Relaxed structures: P-3m1 Ba3MgNb2O9(01-11) on P63/mmc WSe2(0001)

1 cell of Ba3MgNb2O9(01-11) on 5 of WSe2(0001), with [2-1-10] along [1-100]; the film is strained by −0.8% and −4.7% in the plane and +2.4% along its normal. The learned potential PET-MAD placed the film on the substrate, for up to three pairs of terminations. DFT then relaxed up to 6 Å on each side of the interface, with the rest of the substrate held and the rest of the film rigid, and the same atoms of each slab alone.

The interface (15 Ba, 5 Mg, 10 Nb, 45 O, 40 Se and 20 W atoms), relaxed in r2SCAN+rVV10:
135
Lattice="0 5.7146 0 -8.2483 -2.8573 0 0 0 60.48" pbc="T T F"
Se -6.592 -1.912 7.704
Se -8.242 0.946 7.704
Se -4.942 0.946 7.704
Se -1.643 0.946 7.704
Se -3.293 3.803 7.704
W -8.245 -0.959 9.368
W -4.945 -0.959 9.368
W -6.595 1.898 9.368
W -3.296 1.898 9.368
W -1.646 4.755 9.368
Se -6.595 -1.912 11.028
Se -8.245 0.945 11.028
Se -4.945 0.945 11.028
Se -1.646 0.945 11.028
Se -3.296 3.802 11.028
Se -4.949 -0.952 14.344
Se -6.599 1.905 14.344
Se -3.299 1.905 14.344
Se 0 1.905 14.344
Se -1.65 4.762 14.344
W -6.599 -1.905 16.01
W -4.949 0.952 16.01
W -1.65 0.952 16.01
W -3.299 3.81 16.01
W 0 3.81 16.01
Se -4.949 -0.952 17.677
Se -6.599 1.905 17.677
Se -3.299 1.905 17.677
Se 0 1.905 17.677
Se -1.65 4.762 17.677
Se -6.599 -1.905 20.886
Se -4.949 0.952 20.886
Se -1.65 0.952 20.886
Se -3.299 3.81 20.886
Se 0 3.81 20.886
W -4.949 -0.952 22.552
W -6.599 1.905 22.552
W -3.299 1.905 22.552
W 0 1.905 22.552
W -1.65 4.762 22.552
Se -6.599 -1.905 24.218
Se -4.949 0.952 24.218
Se -1.65 0.952 24.218
Se -3.299 3.81 24.218
Se 0 3.81 24.218
Se -8.246 -2.856 27.5
Se -6.596 0.004 27.502
Se -3.303 0.005 27.502
Se -4.95 2.858 27.502
Se -1.653 2.857 27.5
W -4.95 -0.952 29.165
W -6.598 1.909 29.169
W -3.302 1.908 29.169
W 0 1.907 29.16
W -1.652 4.765 29.159
Se -6.601 -0.002 30.831
Se -3.298 -0.001 30.832
Se -0.009 0.01 30.826
Se -4.949 2.847 30.836
Se -1.642 2.868 30.825
O -4.926 1.416 33.818
Ba -4.967 -1.353 34.019
O -7.74 -1.383 34.055
Ba -7.567 1.468 34.054
Ba -2.296 1.468 34.055
O -2.188 4.329 34.067
O -6.328 0.018 36.032
Mg -4.934 1.466 36.004
O -6.326 2.914 36.014
Nb -2.26 4.323 36.008
Nb -7.624 -1.392 36.054
O -3.549 0.012 36.075
O -0.825 0.026 36.063
O -3.551 2.919 36.058
O -0.825 2.906 36.066
O -7.694 -1.396 38.031
Ba -7.677 1.465 38.137
O -2.199 4.321 38.147
Ba -4.962 -1.392 38.165
Ba -2.18 1.464 38.162
O -4.937 1.468 38.259
Mg -7.684 -1.392 40.233
O -3.565 0.033 40.233
O -0.823 0.006 40.206
Nb -5.015 1.466 40.188
O -3.558 2.89 40.236
O -0.837 2.91 40.205
O -6.3 0.069 40.263
O -6.284 2.879 40.26
Nb -2.106 4.321 40.279
O -2.179 4.324 42.214
Ba -4.931 -1.393 42.322
Ba -7.686 1.465 42.335
O -4.932 1.465 42.322
Ba -2.177 1.466 42.307
O -7.683 -1.393 42.428
Nb -7.757 -1.391 44.364
O -6.299 0.033 44.411
O -3.578 0.053 44.381
O -0.793 0.069 44.438
O -6.306 2.89 44.409
O -3.565 2.863 44.382
O -0.777 2.879 44.436
Mg -2.178 4.322 44.409
Nb -4.848 1.464 44.455
O -4.92 1.466 46.39
O -7.674 -1.392 46.498
Ba -4.919 -1.391 46.483
Ba -7.673 1.465 46.497
Ba -2.18 1.465 46.511
O -2.177 4.321 46.604
O -6.309 0.012 48.55
O -6.309 2.918 48.547
Nb -2.246 4.324 48.509
Nb -7.579 -1.391 48.647
O -3.518 0.009 48.617
O -0.795 0.025 48.595
Mg -4.912 1.466 48.591
O -3.517 2.921 48.62
O -0.8 2.894 48.591
O -7.66 -1.395 50.568
Ba -7.629 1.467 50.729
O -2.171 4.322 50.706
Ba -4.94 -1.392 50.786
O -4.89 1.465 50.763
Ba -2.142 1.466 50.751
Nb -2.082 4.322 52.637
Mg -7.657 -1.392 52.749
O -0.817 -0.013 52.732
Nb -4.976 1.466 52.651
O -0.818 2.939 52.723
O -3.521 0.026 52.796
O -6.238 0.078 52.754
O -6.24 2.851 52.752
O -3.518 2.899 52.805

The strained slab of P-3m1 Ba3MgNb2O9(01-11) alone (15 Ba, 5 Mg, 10 Nb and 45 O atoms), relaxed in r2SCAN+rVV10:
75
Lattice="0 5.7146 0 -8.2483 -2.8573 0 0 0 32" pbc="T T F"
O -4.929 1.455 6.511
O -7.736 -1.394 6.721
Ba -4.969 -1.389 6.7
Ba -7.544 1.464 6.725
Ba -2.318 1.464 6.731
O -2.196 4.318 6.734
Nb -7.63 -1.395 8.726
O -6.331 0.013 8.698
O -3.551 0.008 8.739
O -0.828 0.022 8.731
Mg -4.937 1.462 8.675
O -6.332 2.911 8.696
O -3.551 2.916 8.739
O -0.828 2.901 8.733
Nb -2.259 4.32 8.681
O -7.698 -1.396 10.703
Ba -4.966 -1.394 10.841
Ba -7.678 1.463 10.814
Ba -2.184 1.463 10.839
O -2.2 4.32 10.818
O -4.94 1.463 10.935
Mg -7.687 -1.394 12.909
O -3.568 0.031 12.909
O -0.826 0.004 12.883
O -6.303 0.067 12.939
Nb -5.018 1.464 12.864
O -6.287 2.877 12.936
O -3.561 2.888 12.912
O -0.84 2.908 12.881
Nb -2.109 4.319 12.955
O -2.182 4.322 14.891
Ba -4.934 -1.395 14.998
Ba -7.689 1.463 15.012
O -4.935 1.463 14.998
Ba -2.18 1.464 14.983
O -7.686 -1.395 15.105
Nb -7.76 -1.393 17.04
O -6.302 0.031 17.088
O -3.581 0.051 17.057
O -0.796 0.067 17.115
Nb -4.851 1.462 17.131
O -6.309 2.888 17.085
O -3.568 2.861 17.058
O -0.78 2.877 17.112
Mg -2.181 4.321 17.085
O -4.923 1.464 19.067
O -7.677 -1.394 19.174
Ba -4.922 -1.393 19.159
Ba -7.676 1.463 19.174
Ba -2.183 1.463 19.188
O -2.18 4.319 19.281
O -6.312 0.01 21.226
O -6.312 2.916 21.223
Nb -2.249 4.322 21.186
Nb -7.582 -1.393 21.323
O -3.521 0.007 21.293
O -0.798 0.023 21.271
Mg -4.915 1.464 21.268
O -3.52 2.919 21.297
O -0.803 2.892 21.267
O -7.663 -1.397 23.244
Ba -7.632 1.465 23.405
O -4.893 1.463 23.439
Ba -2.145 1.464 23.428
O -2.174 4.32 23.383
Ba -4.943 -1.394 23.462
Nb -4.979 1.464 25.328
Nb -2.085 4.32 25.313
Mg -7.66 -1.394 25.425
O -0.82 -0.015 25.409
O -6.241 0.076 25.43
O -6.243 2.849 25.428
O -0.821 2.937 25.4
O -3.524 0.024 25.472
O -3.521 2.897 25.481

The interface (15 Ba, 5 Mg, 10 Nb, 45 O, 40 Se and 20 W atoms), relaxed in r2SCAN+rVV10:
135
Lattice="0 5.7146 0 -8.2483 -2.8573 0 0 0 60.48" pbc="T T F"
Se -6.592 -1.912 7.806
Se -8.242 0.946 7.806
Se -4.942 0.946 7.806
Se -1.643 0.946 7.806
Se -3.293 3.803 7.806
W -8.245 -0.959 9.469
W -4.945 -0.959 9.469
W -6.595 1.898 9.469
W -3.296 1.898 9.469
W -1.646 4.755 9.469
Se -6.595 -1.912 11.13
Se -8.245 0.945 11.13
Se -4.945 0.945 11.13
Se -1.646 0.945 11.13
Se -3.296 3.802 11.13
Se -4.949 -0.952 14.446
Se -6.599 1.905 14.446
Se -3.299 1.905 14.446
Se 0 1.905 14.446
Se -1.65 4.762 14.446
W -6.599 -1.905 16.112
W -4.949 0.952 16.112
W -1.65 0.952 16.112
W -3.299 3.81 16.112
W 0 3.81 16.112
Se -4.949 -0.952 17.778
Se -6.599 1.905 17.778
Se -3.299 1.905 17.778
Se 0 1.905 17.778
Se -1.65 4.762 17.778
Se -6.599 -1.905 20.987
Se -4.949 0.952 20.987
Se -1.65 0.952 20.987
Se -3.299 3.81 20.987
Se 0 3.81 20.987
W -4.949 -0.952 22.654
W -6.599 1.905 22.654
W -3.299 1.905 22.654
W 0 1.905 22.654
W -1.65 4.762 22.654
Se -6.599 -1.905 24.32
Se -4.949 0.952 24.32
Se -1.65 0.952 24.32
Se -3.299 3.81 24.32
Se 0 3.81 24.32
Se -6.549 -0.022 27.641
Se -3.255 -0.031 27.616
Se -8.197 2.826 27.623
Se -4.904 2.832 27.637
Se -1.601 2.83 27.609
W -8.216 -0.983 29.283
W -4.89 -0.975 29.298
W -6.557 1.884 29.304
W -3.235 1.873 29.28
W -1.606 4.731 29.281
Se -6.569 -0.034 30.947
Se -4.874 2.828 30.946
Se -3.246 -0.021 30.956
Se -8.214 2.836 30.953
Se -1.599 2.831 30.958
O -5.542 -1.443 33.816
O -5.545 1.396 33.817
O -2.822 1.447 33.809
O -2.818 4.221 33.813
Nb -6.981 -0.022 33.916
Mg -1.406 -0.022 33.859
O -0.003 1.454 33.851
Nb -4.089 2.836 33.916
O -0.005 4.214 33.854
Ba -4.128 -0.022 35.8
Ba -6.917 2.834 35.835
O -4.162 2.833 35.807
O -6.902 -0.025 35.869
Ba -1.429 2.834 35.858
O -1.405 -0.023 36.009
O -5.543 -1.425 37.946
Nb -1.484 -0.024 37.936
O -5.542 1.376 37.945
O -2.755 1.379 38.027
O -0.018 1.41 37.983
Mg -4.149 2.833 37.986
O -2.755 4.287 38.028
O -0.018 4.256 37.982
Nb -6.815 -0.024 38.059
O -6.883 -0.023 39.968
Ba -4.142 -0.025 40.089
O -1.388 -0.024 40.076
Ba -6.881 2.834 40.06
Ba -1.387 2.833 40.075
O -4.139 2.832 40.182
O -0.021 1.374 42.136
Nb -4.213 2.834 42.117
O -0.034 4.278 42.134
O -5.481 -1.468 42.19
Mg -6.882 -0.024 42.163
Nb -1.304 -0.025 42.208
O -5.497 1.437 42.192
O -2.762 1.401 42.162
O -2.755 4.258 42.165
O -1.376 -0.023 44.144
Ba -1.375 2.834 44.236
Ba -4.128 -0.024 44.251
Ba -6.884 2.833 44.265
O -4.13 2.833 44.252
O -6.881 -0.025 44.358
O -5.504 -1.457 46.338
Nb -6.954 -0.023 46.293
Mg -1.375 -0.024 46.338
O -5.497 1.401 46.341
O -2.776 1.421 46.31
O -2.762 4.231 46.312
O -8.239 -1.42 46.368
O -8.223 1.389 46.365
Nb -4.045 2.832 46.384
O -4.124 2.832 48.309
O -6.865 -0.027 48.428
Ba -4.097 -0.023 48.404
Ba -6.879 2.835 48.409
Ba -1.386 2.835 48.434
O -1.366 -0.026 48.542
O -8.235 -1.447 50.523
O -5.517 -1.429 50.512
Nb -1.433 -0.023 50.519
O -8.24 1.388 50.518
O -5.516 1.379 50.512
Nb -6.807 -0.023 50.566
O -2.732 1.382 50.552
Mg -4.126 2.834 50.583
O -2.731 4.282 50.552
O -6.866 -0.026 52.516
O -1.338 -0.031 52.53
Ba -6.741 2.837 52.523
Ba -1.518 2.838 52.524
Ba -4.091 -0.02 52.552
O -4.138 2.827 52.731

The strained slab of P-3m1 Ba3MgNb2O9(01-11) alone (15 Ba, 5 Mg, 10 Nb and 45 O atoms), relaxed in r2SCAN+rVV10:
75
Lattice="0 5.7146 0 -8.2483 -2.8573 0 0 0 32" pbc="T T F"
O -5.521 -1.467 6.503
O -5.521 1.376 6.503
O -8.223 -1.425 6.595
Mg -1.384 -0.045 6.575
O -8.223 1.335 6.595
O -2.801 1.426 6.569
O -2.8 4.197 6.567
Nb -6.954 -0.045 6.684
Nb -4.068 2.812 6.67
Ba -4.096 -0.045 8.534
O -6.865 -0.046 8.607
Ba -6.903 2.812 8.571
O -4.157 2.813 8.551
Ba -1.41 2.813 8.595
O -1.38 -0.046 8.757
O -8.243 -1.466 10.725
O -5.524 -1.446 10.694
Nb -1.463 -0.045 10.682
O -8.243 1.376 10.725
O -5.522 1.354 10.693
Mg -4.13 2.812 10.737
Nb -6.794 -0.045 10.816
O -2.734 1.359 10.772
O -2.734 4.266 10.774
O -6.862 -0.044 12.718
Ba -4.121 -0.046 12.839
O -1.367 -0.045 12.826
Ba -6.861 2.813 12.81
Ba -1.366 2.812 12.825
O -4.118 2.811 12.932
O -5.46 -1.489 14.94
Mg -6.861 -0.045 14.913
O -5.476 1.416 14.942
O -2.741 1.38 14.912
O 0 1.353 14.886
Nb -4.192 2.813 14.867
O -2.734 4.237 14.915
O -0.013 4.257 14.884
Nb -1.283 -0.046 14.958
O -1.355 -0.044 16.894
Ba -4.108 -0.045 17.001
Ba -6.863 2.812 17.015
O -4.109 2.812 17.002
Ba -1.354 2.813 16.986
O -6.86 -0.046 17.108
Nb -6.934 -0.044 19.043
O -5.483 -1.478 19.088
O -8.218 -1.441 19.118
Mg -1.354 -0.045 19.088
O -8.202 1.368 19.115
O -5.476 1.38 19.091
O -2.755 1.4 19.06
Nb -4.024 2.811 19.134
O -2.741 4.21 19.061
O -4.104 2.811 21.059
O -6.844 -0.048 21.178
Ba -4.076 -0.044 21.154
Ba -6.858 2.814 21.159
Ba -1.365 2.814 21.183
O -1.345 -0.047 21.292
O -8.214 -1.468 23.273
O -5.496 -1.45 23.262
Nb -6.786 -0.044 23.316
Nb -1.412 -0.044 23.269
O -8.22 1.367 23.267
O -5.495 1.358 23.262
O -2.711 1.361 23.302
Mg -4.105 2.813 23.333
O -2.711 4.261 23.302
O -1.317 -0.052 25.28
O -6.845 -0.047 25.265
Ba -4.07 -0.041 25.302
Ba -6.72 2.816 25.273
Ba -1.498 2.817 25.274
O -4.117 2.806 25.481
